Relaxed structures from a DFT study of B on Si's site next to interstitial F in SiC (P63mc)

They can include metastable forms and reference structures, such as a clean host or a free molecule. Learned potentials proposed many of the starting structures, and made any amorphous part.

A periodic cell (BC80FSi79), relaxed in HSE06:
161
Lattice="-6.1457 10.6446 0 7.6821 -2.6612 -10.0564 -12.2914 -5.3223 0" pbc="T T T"
Si -6.157 -5.314 -10.042
Si -3.075 -5.314 -10.042
Si 0.005 -5.307 -10.047
Si 4.595 -2.658 -10.049
Si -9.219 -0.007 -10.036
Si -6.141 -0.004 -10.043
Si -10.764 2.665 -10.035
Si -7.676 2.667 -10.035
Si -4.601 2.664 -10.045
Si 4.607 2.653 -10.05
Si -0.005 5.319 -10.044
C 2.981 -0.059 -8.254
C 0.066 -0.039 -8.326
C -6.176 -5.32 -8.16
C -3.081 -5.314 -8.161
C -7.699 -2.687 -8.165
C -4.611 -2.662 -8.17
C -1.535 -2.655 -8.179
C 4.602 -2.662 -8.164
C 1.537 -2.535 -8.22
C -9.22 -0.004 -8.158
C -6.14 -0.008 -8.162
C -3.046 0 -8.176
C -1.526 2.648 -8.175
C -10.762 2.663 -8.156
C -7.678 2.67 -8.157
C -4.604 2.663 -8.164
C 1.533 2.652 -8.171
C -3.082 5.345 -8.169
C -0.004 5.319 -8.163
C -6.135 5.358 -8.164
B 1.53 -0.877 -8.047
Si 0.028 -3.486 -7.562
Si -1.469 -0.876 -7.582
Si 4.544 -0.886 -7.56
Si 0.019 1.713 -7.578
Si 3.041 1.713 -7.564
Si -3.105 7.148 -7.557
Si -4.626 -6.205 -7.537
Si -6.152 -3.55 -7.538
Si -3.068 -3.538 -7.542
Si -7.687 -0.904 -7.54
Si -4.591 -0.888 -7.545
Si -9.22 1.776 -7.537
Si -6.143 1.773 -7.541
Si -3.064 1.771 -7.547
Si -4.609 4.446 -7.545
Si -1.541 4.433 -7.544
Si 1.531 4.423 -7.539
Si -7.678 4.455 -7.541
Si -0.011 7.096 -7.537
F 1.308 -0.591 -6.576
C -3.064 -3.538 -5.652
C -7.684 -0.896 -5.652
C -4.597 -0.887 -5.655
C -1.497 -0.876 -5.653
C -9.224 1.771 -5.651
C -6.146 1.772 -5.656
C -3.069 1.772 -5.657
C -7.681 4.443 -5.654
C -4.61 4.436 -5.656
C -1.537 4.427 -5.651
C -6.132 7.113 -5.655
C -7.695 -6.205 -5.645
C -9.224 -3.578 -5.648
C -6.142 -3.546 -5.646
C -10.76 -0.901 -5.649
C 0.005 1.735 -5.647
C -12.3 1.771 -5.647
C -10.757 4.438 -5.648
C -3.082 7.1 -5.65
C 1.553 -0.894 -5.173
Si -6.144 -5.32 -5.027
Si -7.683 -2.668 -5.03
Si -4.602 -2.658 -5.029
Si -1.525 -2.652 -5.029
Si -9.224 -0.007 -5.036
Si -6.141 -0.004 -5.042
Si -3.059 0 -5.038
Si 1.534 2.644 -5.027
Si -10.761 2.66 -5.033
Si -7.684 2.662 -5.041
Si -4.606 2.659 -5.041
Si -1.532 2.651 -5.033
Si -9.217 5.331 -5.035
Si -6.143 5.328 -5.04
Si -3.072 5.317 -5.034
Si -0.002 5.316 -5.028
Si -1.542 7.984 -5.024
Si -9.14 -5.29 -4.893
Si -4.604 7.904 -4.929
Si -0.063 0.033 -4.849
C -9.226 -0.006 -3.156
C -6.146 -0.003 -3.164
C -10.763 2.659 -3.152
C -7.687 2.663 -3.164
C -4.606 2.662 -3.162
C -9.218 5.331 -3.154
C -6.143 5.332 -3.156
C -10.757 -2.668 -3.136
C -7.683 -2.664 -3.141
C -4.606 -2.659 -3.144
C -12.295 -0.003 -3.142
C -3.068 0 -3.149
C -13.831 2.663 -3.135
C -1.537 2.659 -3.142
C -12.291 5.325 -3.136
C -3.075 5.327 -3.146
C -7.678 7.989 -3.139
C -4.608 7.971 -3.068
C -9.194 -5.309 -3.043
C -0.034 0.019 -3.016
Si -10.755 -4.423 -2.458
Si -7.658 -4.421 -2.465
Si -12.294 -1.776 -2.508
Si -9.219 -1.775 -2.512
Si -6.144 -1.772 -2.522
Si -3.072 -1.771 -2.511
Si -13.829 0.885 -2.509
Si -10.757 0.886 -2.519
Si -7.687 0.882 -2.545
Si -4.61 0.885 -2.538
Si -1.567 0.905 -2.459
Si -15.353 3.543 -2.466
Si -12.291 3.549 -2.509
Si -9.227 3.554 -2.54
Si -6.145 3.553 -2.546
Si -3.071 3.552 -2.526
Si -10.75 6.213 -2.513
Si -7.681 6.21 -2.517
Si -4.609 6.192 -2.483
Si -6.156 8.865 -2.463
C -7.689 0.882 -0.673
C -4.608 0.885 -0.66
C -9.236 3.561 -0.665
C -6.144 3.556 -0.675
C -10.755 -4.43 -0.584
C -12.295 -1.776 -0.616
C -9.22 -1.774 -0.621
C -6.145 -1.77 -0.633
C -13.831 0.886 -0.617
C -10.757 0.888 -0.628
C -1.553 0.897 -0.585
C -15.362 3.547 -0.589
C -12.293 3.55 -0.617
C -3.068 3.554 -0.642
C -13.816 6.221 -0.588
C -10.752 6.216 -0.62
C -7.68 6.21 -0.625
C -4.61 6.201 -0.603
C -9.217 8.874 -0.619
C -6.148 8.868 -0.588
Si -7.697 2.67 -0.095
Si -4.61 2.663 -0.055
Si -12.292 0 0.001
Si -9.215 0.006 -0.013
Si -6.149 0.009 -0.04
Si -10.75 2.664 -0.009
Si -9.218 5.32 -0.008
Si -6.15 5.311 -0.004
Si -10.757 7.991 0

A periodic cell (BC80FSi79, charge -2), relaxed in HSE06:
161
Lattice="-6.1457 10.6446 0 7.6821 -2.6612 -10.0564 -12.2914 -5.3223 0" pbc="T T T"
Si 0.014 -5.364 -10.051
Si -3.089 5.278 -10.052
Si 1.537 -2.637 -10.031
Si -7.661 2.647 -10.032
B -4.609 2.647 -10.03
Si -1.559 2.648 -10.033
C -4.61 2.656 -8.278
C -6.147 -5.323 -8.174
C -3.072 -5.324 -8.18
C -7.682 -2.657 -8.174
C -4.608 -2.659 -8.175
C -1.533 -2.659 -8.175
C 4.607 -2.664 -8.175
C -9.224 -0.001 -8.171
C -6.146 0.004 -8.179
C -3.07 0.003 -8.175
C 0.003 0.001 -8.167
C 3.072 0.003 -8.177
C -10.758 2.658 -8.173
C 1.534 2.66 -8.172
C -6.149 5.324 -8.161
C -3.071 5.323 -8.16
C -0.002 5.322 -8.17
C 1.538 -2.645 -8.148
C -7.698 2.652 -8.149
C -1.524 2.653 -8.148
Si -3.069 -3.551 -7.55
Si -4.61 -0.877 -7.553
Si -6.122 1.79 -7.574
Si -3.099 1.79 -7.575
Si -4.611 4.402 -7.579
Si -4.605 -6.211 -7.548
Si 0.002 -3.551 -7.542
Si -6.145 -3.545 -7.54
Si -7.678 -0.877 -7.549
Si -1.541 -0.883 -7.546
Si 1.536 -0.88 -7.529
Si 4.604 -0.89 -7.548
Si -9.222 1.772 -7.532
Si -0.002 1.772 -7.532
Si 3.072 1.775 -7.547
Si -7.682 4.43 -7.541
Si -1.54 4.431 -7.541
Si 1.534 4.434 -7.541
Si -3.076 7.093 -7.539
Si -0.003 7.096 -7.542
C -7.692 -6.214 -5.666
C -9.227 -3.551 -5.664
C -3.065 -3.553 -5.667
C -6.147 -3.547 -5.654
C -7.684 -0.877 -5.665
C -4.61 -0.879 -5.668
C -1.537 -0.886 -5.651
C -6.143 1.779 -5.666
C -3.08 1.779 -5.664
C -10.749 4.431 -5.666
C -4.611 4.429 -5.665
C -10.757 -0.888 -5.648
C 1.536 -0.882 -5.642
C -12.293 1.776 -5.648
C -9.226 1.773 -5.643
C -0.001 1.772 -5.643
C -7.686 4.436 -5.65
C -1.536 4.437 -5.647
C -6.143 7.097 -5.649
C -3.072 7.097 -5.646
Si -9.214 -5.319 -5.015
Si -6.146 -5.337 -5.041
Si -7.696 -2.653 -5.038
Si -4.594 -2.654 -5.04
Si -1.536 -2.664 -5.029
Si -12.292 0.002 -5.025
Si -9.218 0.001 -5.023
Si -6.145 0.005 -5.032
Si -3.077 0.007 -5.036
Si -0.001 -0.001 -5.021
Si -13.828 2.666 -5.018
Si -10.757 2.667 -5.016
Si -7.68 2.66 -5.033
Si -4.612 2.661 -5.035
Si -1.543 2.66 -5.034
Si 1.535 2.658 -5.024
Si -9.222 5.323 -5.019
Si -6.145 5.318 -5.035
Si -3.078 5.319 -5.034
Si -4.608 7.985 -5.025
C -7.758 -2.626 -3.199
C -4.533 -2.625 -3.201
C -12.293 5.242 -3.211
C -9.216 -5.325 -3.137
C -10.773 -2.663 -3.141
C -12.293 0.002 -3.141
C -9.227 0.01 -3.138
C -6.146 0.003 -3.149
C -3.065 0.015 -3.146
C 0 0 -3.137
C -13.83 2.654 -3.133
C -10.756 2.659 -3.132
C -7.682 2.659 -3.145
C -4.61 2.662 -3.144
C -1.541 2.664 -3.145
C -9.221 5.32 -3.139
C -6.145 5.321 -3.145
C -3.076 5.32 -3.144
C -7.665 7.981 -3.144
C -4.605 7.981 -3.14
Si -10.743 -4.441 -2.509
Si -7.64 -4.438 -2.468
Si -12.297 -1.774 -2.515
Si -9.233 -1.768 -2.525
Si -6.145 -1.803 -2.508
Si -3.057 -1.769 -2.53
Si -13.83 0.89 -2.512
Si -10.754 0.896 -2.509
Si -7.675 0.883 -2.514
Si -4.615 0.883 -2.517
Si -1.535 0.891 -2.514
Si -6.148 3.546 -2.517
Si -3.077 3.548 -2.516
Si -15.36 3.554 -2.506
Si -12.291 3.559 -2.484
Si -9.218 3.554 -2.509
Si -10.795 6.205 -2.47
Si -7.693 6.203 -2.513
Si -4.611 6.208 -2.515
Si -6.139 8.866 -2.513
F -6.145 -3.536 -1.88
C -10.747 -4.442 -0.618
C -12.292 -1.773 -0.624
C -9.215 -1.78 -0.627
C -6.144 -1.704 -0.574
C -13.82 0.904 -0.623
C -10.758 0.902 -0.62
C -7.681 0.895 -0.619
C -4.604 0.899 -0.621
C -1.537 0.885 -0.622
C -15.374 3.538 -0.617
C -9.209 3.541 -0.617
C -6.146 3.548 -0.624
C -3.068 3.557 -0.624
C -12.29 3.659 -0.585
C -7.69 6.204 -0.619
C -4.613 6.205 -0.622
C -9.223 8.859 -0.629
C -6.147 8.866 -0.622
C -13.792 6.114 -0.533
C -10.791 6.114 -0.534
Si -10.747 -2.665 -0.009
Si -15.357 0.013 -0.003
Si -12.29 0.008 -0.005
Si -9.217 -0.001 -0.007
Si -3.078 -0.012 -0.007
Si -13.799 2.706 -0.009
Si -10.781 2.703 -0.008
Si -7.687 2.662 -0.001
Si -4.606 2.667 -0.005
Si -1.535 2.661 -0.002
Si -18.432 5.32 -0.003
Si -6.154 5.322 -0.003
Si -7.69 7.979 -0.005
Si -4.609 7.981 -0.001

A periodic cell (BC80FSi79), relaxed in DD-r2SCAN (15.1% exact exchange):
161
Lattice="-6.1389 10.6329 0 7.6736 -2.6582 -10.0476 -12.2778 -5.3164 0" pbc="T T T"
Si -3.072 -5.309 -10.033
Si 0.005 -5.302 -10.038
Si 4.589 -2.655 -10.042
Si -9.21 -0.007 -10.028
Si -6.135 -0.004 -10.035
Si 6.127 0.007 -10.036
Si 4.602 2.649 -10.043
Si -10.752 2.661 -10.027
Si -7.668 2.663 -10.026
Si -4.596 2.66 -10.036
Si -0.006 5.312 -10.037
C 2.985 -0.057 -8.258
C 0.062 -0.04 -8.316
C -6.168 -5.315 -8.154
C -3.078 -5.309 -8.155
C -7.69 -2.684 -8.16
C -4.606 -2.66 -8.164
C -1.534 -2.653 -8.173
C 4.597 -2.659 -8.159
C 1.534 -2.534 -8.21
C -9.21 -0.006 -8.152
C -6.134 -0.009 -8.156
C -3.043 -0.001 -8.17
C -1.525 2.644 -8.169
C 1.531 2.647 -8.165
C -10.751 2.659 -8.15
C -7.67 2.666 -8.151
C -4.599 2.659 -8.158
C -3.079 5.338 -8.163
C -0.004 5.312 -8.157
C -6.129 5.35 -8.158
B 1.53 -0.876 -8.039
Si 0.026 -3.484 -7.555
Si -1.469 -0.877 -7.576
Si 4.539 -0.885 -7.556
Si 0.018 1.711 -7.571
Si 3.039 1.71 -7.56
Si -3.101 7.139 -7.551
Si -4.622 -6.199 -7.531
Si -6.146 -3.547 -7.532
Si -3.066 -3.535 -7.536
Si -7.679 -0.904 -7.534
Si -4.587 -0.888 -7.539
Si -9.211 1.773 -7.531
Si -6.137 1.77 -7.535
Si -3.061 1.768 -7.541
Si -7.67 4.449 -7.535
Si -4.605 4.44 -7.539
Si -1.539 4.428 -7.538
Si 1.529 4.416 -7.533
Si -0.011 7.087 -7.531
F 1.357 -0.555 -6.575
C -4.593 -0.887 -5.651
C -6.14 1.769 -5.652
C -3.066 1.769 -5.653
C -4.605 4.43 -5.652
C -6.127 7.103 -5.65
C -7.691 -6.199 -5.64
C -9.214 -3.578 -5.643
C -6.136 -3.544 -5.643
C -3.061 -3.536 -5.648
C -10.749 -0.902 -5.645
C -7.677 -0.897 -5.648
C -1.496 -0.878 -5.649
C 0.004 1.732 -5.643
C -12.288 1.769 -5.643
C -9.215 1.768 -5.647
C -10.747 4.432 -5.644
C -7.674 4.436 -5.65
C -1.536 4.421 -5.647
C -3.08 7.091 -5.646
C 1.549 -0.894 -5.163
Si -6.139 -5.315 -5.023
Si -7.675 -2.666 -5.026
Si -4.598 -2.656 -5.025
Si -1.525 -2.651 -5.025
Si -9.214 -0.009 -5.032
Si -6.136 -0.005 -5.038
Si -3.057 -0.001 -5.034
Si -1.531 2.647 -5.03
Si 1.531 2.639 -5.024
Si -10.75 2.656 -5.029
Si -7.676 2.658 -5.037
Si -4.602 2.655 -5.037
Si -9.208 5.324 -5.031
Si -6.138 5.32 -5.036
Si -3.07 5.31 -5.031
Si -0.003 5.309 -5.024
Si -1.542 7.974 -5.02
Si -9.131 -5.286 -4.883
Si -0.064 0.03 -4.851
Si -4.601 7.895 -4.932
C -9.216 -0.007 -3.154
C -6.14 -0.003 -3.162
C -10.751 2.656 -3.15
C -7.679 2.659 -3.162
C -4.602 2.658 -3.16
C -9.208 5.323 -3.152
C -6.137 5.325 -3.154
C -10.746 -2.667 -3.134
C -7.674 -2.661 -3.138
C -4.602 -2.657 -3.142
C -12.282 -0.004 -3.14
C -3.065 -0.001 -3.147
C -13.817 2.659 -3.133
C -1.535 2.655 -3.141
C -12.278 5.318 -3.134
C -3.072 5.32 -3.146
C -7.67 7.979 -3.137
C -4.604 7.963 -3.071
C -9.182 -5.303 -3.037
C -0.034 0.018 -3.018
Si -10.743 -4.419 -2.456
Si -7.65 -4.416 -2.462
Si -12.281 -1.775 -2.507
Si -9.209 -1.774 -2.511
Si -6.138 -1.77 -2.52
Si -3.069 -1.77 -2.51
Si -13.814 0.883 -2.508
Si -10.745 0.884 -2.517
Si -7.679 0.88 -2.543
Si -4.606 0.882 -2.537
Si -1.564 0.902 -2.46
Si -15.336 3.539 -2.465
Si -12.277 3.544 -2.507
Si -9.217 3.549 -2.538
Si -6.139 3.548 -2.544
Si -3.067 3.548 -2.526
Si -10.739 6.205 -2.511
Si -7.673 6.202 -2.515
Si -4.604 6.186 -2.484
Si -6.15 8.855 -2.463
C -7.681 0.881 -0.672
C -4.603 0.882 -0.662
C -9.226 3.555 -0.665
C -6.138 3.551 -0.675
C -10.744 -4.426 -0.584
C -12.281 -1.775 -0.616
C -9.21 -1.773 -0.621
C -6.138 -1.768 -0.633
C -13.815 0.885 -0.618
C -10.745 0.886 -0.628
C -1.551 0.895 -0.587
C -15.345 3.542 -0.589
C -12.28 3.545 -0.617
C -3.064 3.55 -0.645
C -13.8 6.213 -0.587
C -10.741 6.208 -0.621
C -7.672 6.202 -0.625
C -4.605 6.194 -0.605
C -9.207 8.863 -0.62
C -6.142 8.857 -0.589
Si -7.689 2.666 -0.092
Si -4.602 2.66 -0.06
Si -12.279 -0.001 0
Si -9.206 0.005 -0.013
Si -6.143 0.009 -0.039
Si -10.738 2.66 -0.009
Si -9.208 5.313 -0.009
Si -6.143 5.304 -0.005
Si -10.746 7.982 0

A periodic cell (BC80FSi79, charge -2), relaxed in DD-r2SCAN (15.1% exact exchange):
161
Lattice="-6.1389 10.6329 0 7.6736 -2.6582 -10.0476 -12.2778 -5.3164 0" pbc="T T T"
Si 0.013 -5.358 -10.041
Si 1.535 -2.636 -10.023
Si -7.653 2.644 -10.024
B -4.605 2.644 -10.02
Si -1.557 2.645 -10.025
Si -3.085 5.273 -10.041
C -4.605 2.653 -8.264
C -6.14 -5.317 -8.167
C -3.069 -5.319 -8.172
C -7.673 -2.655 -8.168
C -4.603 -2.657 -8.168
C -1.532 -2.657 -8.168
C 4.601 -2.662 -8.168
C -9.214 -0.002 -8.164
C -6.14 0.003 -8.172
C -3.067 0.003 -8.168
C 0.002 0 -8.16
C 3.068 0.002 -8.17
C -10.746 2.654 -8.166
C 1.533 2.657 -8.165
C -6.143 5.317 -8.153
C -3.067 5.317 -8.153
C -0.002 5.315 -8.163
C 1.536 -2.643 -8.142
C -7.689 2.648 -8.142
C -1.522 2.65 -8.142
Si -6.117 1.787 -7.567
Si -3.095 1.787 -7.567
Si -4.606 4.398 -7.571
Si -4.6 -6.205 -7.541
Si -6.138 -3.542 -7.533
Si -3.065 -3.547 -7.543
Si 0.002 -3.547 -7.535
Si -7.669 -0.877 -7.542
Si -4.605 -0.876 -7.546
Si -1.539 -0.883 -7.539
Si 1.534 -0.88 -7.523
Si 4.599 -0.889 -7.541
Si -9.212 1.769 -7.526
Si -0.002 1.769 -7.526
Si 3.068 1.772 -7.54
Si -7.674 4.425 -7.534
Si -1.538 4.425 -7.534
Si 1.533 4.428 -7.535
Si -3.073 7.084 -7.532
Si -0.003 7.088 -7.535
C -7.683 -6.208 -5.661
C -9.217 -3.548 -5.66
C -3.061 -3.55 -5.662
C -7.676 -0.876 -5.66
C -4.605 -0.878 -5.663
C -6.136 1.776 -5.659
C -3.076 1.777 -5.658
C -10.737 4.426 -5.662
C -4.606 4.424 -5.659
C -6.14 -3.544 -5.649
C -10.745 -0.888 -5.643
C -1.536 -0.886 -5.646
C 1.534 -0.882 -5.637
C -12.28 1.773 -5.643
C -9.216 1.771 -5.639
C -0.001 1.769 -5.638
C -7.677 4.43 -5.644
C -1.534 4.431 -5.642
C -6.137 7.089 -5.644
C -3.069 7.088 -5.641
Si -9.204 -5.314 -5.01
Si -6.139 -5.333 -5.036
Si -7.688 -2.65 -5.033
Si -4.589 -2.651 -5.035
Si -1.534 -2.661 -5.024
Si -12.279 0.001 -5.02
Si -9.207 0.001 -5.019
Si -6.138 0.004 -5.027
Si -3.074 0.006 -5.031
Si -0.001 -0.001 -5.017
Si -13.813 2.662 -5.014
Si -10.745 2.663 -5.012
Si -7.671 2.657 -5.028
Si -4.607 2.657 -5.03
Si -1.541 2.657 -5.029
Si 1.533 2.654 -5.02
Si -9.212 5.317 -5.014
Si -6.138 5.312 -5.03
Si -3.075 5.313 -5.029
Si -4.603 7.975 -5.02
C -7.751 -2.622 -3.198
C -4.527 -2.621 -3.2
C -12.279 5.233 -3.209
C -9.206 -5.319 -3.135
C -10.761 -2.66 -3.139
C -12.279 0.001 -3.139
C -9.217 0.01 -3.136
C -6.139 0.002 -3.146
C -3.062 0.014 -3.143
C 0 -0.001 -3.135
C -13.815 2.65 -3.131
C -10.743 2.654 -3.13
C -7.674 2.656 -3.142
C -4.605 2.658 -3.141
C -1.54 2.661 -3.142
C -9.211 5.313 -3.137
C -6.139 5.314 -3.142
C -3.072 5.313 -3.142
C -7.657 7.972 -3.142
C -4.6 7.972 -3.138
Si -10.731 -4.436 -2.507
Si -7.63 -4.433 -2.467
Si -12.283 -1.772 -2.513
Si -9.222 -1.767 -2.523
Si -6.138 -1.804 -2.505
Si -3.054 -1.767 -2.528
Si -13.815 0.889 -2.51
Si -10.742 0.894 -2.507
Si -7.667 0.882 -2.512
Si -4.61 0.881 -2.514
Si -1.534 0.889 -2.512
Si -15.343 3.55 -2.504
Si -9.209 3.55 -2.507
Si -6.141 3.542 -2.515
Si -3.073 3.543 -2.514
Si -12.277 3.553 -2.483
Si -10.785 6.199 -2.469
Si -7.685 6.196 -2.511
Si -4.606 6.2 -2.512
Si -6.133 8.856 -2.511
F -6.138 -3.535 -1.888
C -10.736 -4.437 -0.618
C -12.278 -1.772 -0.623
C -9.206 -1.778 -0.627
C -6.138 -1.705 -0.573
C -13.806 0.901 -0.622
C -10.747 0.899 -0.62
C -7.673 0.893 -0.619
C -4.599 0.897 -0.621
C -1.535 0.884 -0.622
C -15.356 3.534 -0.617
C -9.2 3.537 -0.617
C -6.139 3.544 -0.623
C -12.276 3.648 -0.587
C -3.065 3.552 -0.623
C -7.681 6.197 -0.618
C -4.607 6.198 -0.622
C -9.212 8.85 -0.628
C -6.14 8.856 -0.621
C -13.782 6.112 -0.535
C -10.774 6.111 -0.536
Si -10.735 -2.662 -0.008
Si -15.34 0.011 -0.003
Si -12.276 0.007 -0.004
Si -9.207 -0.001 -0.007
Si -3.075 -0.012 -0.007
Si -13.784 2.702 -0.009
Si -10.768 2.699 -0.007
Si -7.679 2.658 -0.001
Si -4.602 2.663 -0.005
Si -1.534 2.658 -0.002
Si -18.411 5.314 -0.003
Si -6.147 5.316 -0.003
Si -7.682 7.969 -0.005
Si -4.603 7.972 -0.001

A periodic cell (BC80FSi79), relaxed in r2SCAN:
161
Lattice="-6.1558 10.6621 0 7.6947 -2.6655 -10.0771 -12.3115 -5.3311 0" pbc="T T T"
Si -3.08 -5.324 -10.063
Si 0.005 -5.317 -10.067
Si 4.602 -2.663 -10.071
Si -9.235 -0.007 -10.057
Si -6.152 -0.004 -10.065
Si 6.144 0.007 -10.064
Si -10.782 2.669 -10.056
Si -7.689 2.67 -10.056
Si -4.609 2.667 -10.066
Si 4.615 2.656 -10.072
Si -0.006 5.327 -10.066
C 2.991 -0.059 -8.279
C 0.062 -0.039 -8.344
C -6.185 -5.33 -8.178
C -3.086 -5.324 -8.179
C -7.711 -2.692 -8.184
C -4.618 -2.667 -8.188
C -1.538 -2.66 -8.197
C 4.609 -2.667 -8.183
C 1.539 -2.541 -8.236
C -9.235 -0.005 -8.176
C -6.151 -0.009 -8.18
C -3.052 -0.001 -8.194
C -10.78 2.666 -8.174
C -7.691 2.674 -8.175
C -4.612 2.666 -8.182
C -1.53 2.652 -8.193
C 1.535 2.655 -8.19
C -0.004 5.327 -8.181
C -6.146 5.365 -8.182
C -3.088 5.353 -8.188
B 1.535 -0.88 -8.066
Si -4.634 -6.216 -7.553
Si -6.162 -3.557 -7.555
Si -3.074 -3.545 -7.559
Si 0.027 -3.493 -7.577
Si -7.7 -0.907 -7.556
Si -4.599 -0.891 -7.561
Si -1.473 -0.879 -7.599
Si 4.552 -0.888 -7.578
Si 0.018 1.716 -7.594
Si 3.046 1.714 -7.581
Si -9.236 1.778 -7.553
Si -6.153 1.775 -7.557
Si -3.069 1.773 -7.563
Si -1.544 4.44 -7.56
Si 1.533 4.429 -7.555
Si -7.691 4.461 -7.557
Si -4.617 4.453 -7.561
Si -0.011 7.106 -7.553
Si -3.109 7.159 -7.573
F 1.333 -0.564 -6.596
C -7.71 -6.216 -5.657
C -9.24 -3.587 -5.659
C -6.153 -3.553 -5.659
C -3.069 -3.545 -5.665
C -10.778 -0.904 -5.662
C -7.697 -0.899 -5.665
C -4.605 -0.89 -5.668
C -1.5 -0.879 -5.666
C 0.004 1.737 -5.659
C -12.321 1.773 -5.66
C -9.24 1.773 -5.664
C -6.157 1.774 -5.668
C -3.075 1.774 -5.67
C -10.776 4.444 -5.66
C -7.695 4.449 -5.667
C -4.618 4.442 -5.669
C -1.54 4.433 -5.664
C -6.143 7.123 -5.667
C -3.088 7.11 -5.662
C 1.556 -0.898 -5.169
Si -6.152 -0.005 -5.052
Si -7.697 2.665 -5.052
Si -4.615 2.663 -5.052
Si -6.154 5.335 -5.051
Si -6.155 -5.329 -5.038
Si -7.696 -2.673 -5.041
Si -4.61 -2.663 -5.04
Si -1.528 -2.657 -5.04
Si -9.239 -0.009 -5.047
Si -3.064 -0.001 -5.049
Si 1.536 2.646 -5.038
Si -10.779 2.663 -5.044
Si -1.536 2.654 -5.044
Si -9.232 5.339 -5.046
Si -3.078 5.325 -5.045
Si -0.003 5.324 -5.039
Si -1.545 7.996 -5.035
Si -9.156 -5.301 -4.901
Si -0.063 0.03 -4.863
Si -4.612 7.916 -4.945
C -4.614 -2.664 -3.152
C -9.242 -0.007 -3.164
C -6.157 -0.003 -3.171
C -3.074 0 -3.156
C -10.781 2.663 -3.16
C -7.7 2.667 -3.171
C -4.614 2.666 -3.17
C -9.233 5.338 -3.162
C -6.154 5.339 -3.163
C -3.08 5.335 -3.155
C -10.775 -2.674 -3.143
C -7.695 -2.668 -3.148
C -12.315 -0.004 -3.15
C -13.855 2.666 -3.142
C -1.54 2.663 -3.15
C -12.311 5.333 -3.143
C -7.691 8.001 -3.146
C -4.616 7.984 -3.078
C -9.208 -5.318 -3.048
C -0.034 0.019 -3.026
Si -7.7 0.882 -2.551
Si -6.155 3.558 -2.552
Si -10.773 -4.431 -2.464
Si -7.671 -4.429 -2.47
Si -12.314 -1.78 -2.514
Si -9.234 -1.779 -2.518
Si -6.155 -1.775 -2.528
Si -3.078 -1.775 -2.517
Si -13.852 0.886 -2.515
Si -10.775 0.887 -2.525
Si -4.618 0.885 -2.544
Si -1.569 0.905 -2.466
Si -15.378 3.548 -2.472
Si -12.311 3.554 -2.515
Si -9.243 3.559 -2.546
Si -3.076 3.557 -2.533
Si -10.768 6.222 -2.519
Si -7.694 6.219 -2.523
Si -4.617 6.202 -2.49
Si -6.167 8.88 -2.47
C -7.702 0.883 -0.675
C -4.616 0.885 -0.663
C -9.252 3.566 -0.668
C -6.155 3.56 -0.677
C -10.773 -4.438 -0.586
C -12.315 -1.78 -0.618
C -9.235 -1.777 -0.623
C -6.155 -1.774 -0.635
C -13.853 0.887 -0.62
C -10.775 0.888 -0.63
C -1.555 0.897 -0.588
C -15.387 3.552 -0.591
C -12.313 3.555 -0.619
C -3.073 3.559 -0.646
C -13.838 6.23 -0.59
C -10.77 6.225 -0.623
C -7.693 6.219 -0.627
C -4.618 6.211 -0.606
C -9.232 8.888 -0.622
C -6.159 8.882 -0.591
Si -7.711 2.674 -0.094
Si -4.615 2.667 -0.058
Si -12.312 -0.001 0
Si -9.231 0.005 -0.013
Si -6.16 0.009 -0.04
Si -10.768 2.667 -0.009
Si -9.233 5.328 -0.009
Si -6.16 5.318 -0.005
Si -10.775 8.004 0
